Relaxed structures: Fm-3m CeO2(110) on F-43m AlP(110)

1 cell of CeO2(110) on 1 of AlP(110), with [1-10] along [1-10]; the film is strained by +0.8% and +0.8% in the plane and −0.5% along its normal. The learned potential PET-MAD placed the film on the substrate, for up to three pairs of terminations. DFT then relaxed up to 6 Å on each side of the interface, with the rest of the substrate held and the rest of the film rigid, and the same atoms of each slab alone.

The strained slab of Fm-3m CeO2(110) alone (10 Ce and 20 O atoms), relaxed in r2SCAN+rVV10:
30
Lattice="3.8633 0 0 0 5.4636 0 0 0 30.24" pbc="T T F"
O 3.861 0.842 6.594
O 3.86 3.42 6.589
Ce 1.944 2.139 6.723
Ce 3.863 4.873 8.359
O 1.932 0.783 8.456
O 1.932 3.503 8.454
O 0 0.778 10.359
Ce 1.933 2.143 10.395
O 0 3.502 10.359
O 1.932 0.778 12.26
O 1.932 3.51 12.26
Ce 0 4.876 12.26
O 0 0.778 14.167
Ce 1.932 2.144 14.167
O 0 3.51 14.167
O 1.932 0.778 16.074
O 1.932 3.51 16.074
Ce 0 4.876 16.074
O 0 0.778 17.981
Ce 1.932 2.144 17.981
O 0 3.51 17.981
Ce 0.001 4.875 19.827
O 1.931 0.769 19.876
O 1.932 3.51 19.874
O 3.862 0.77 21.78
O 0.001 3.511 21.778
Ce 1.932 2.139 21.897
Ce 0.006 4.868 23.504
O 1.927 0.684 23.631
O 1.936 3.571 23.633
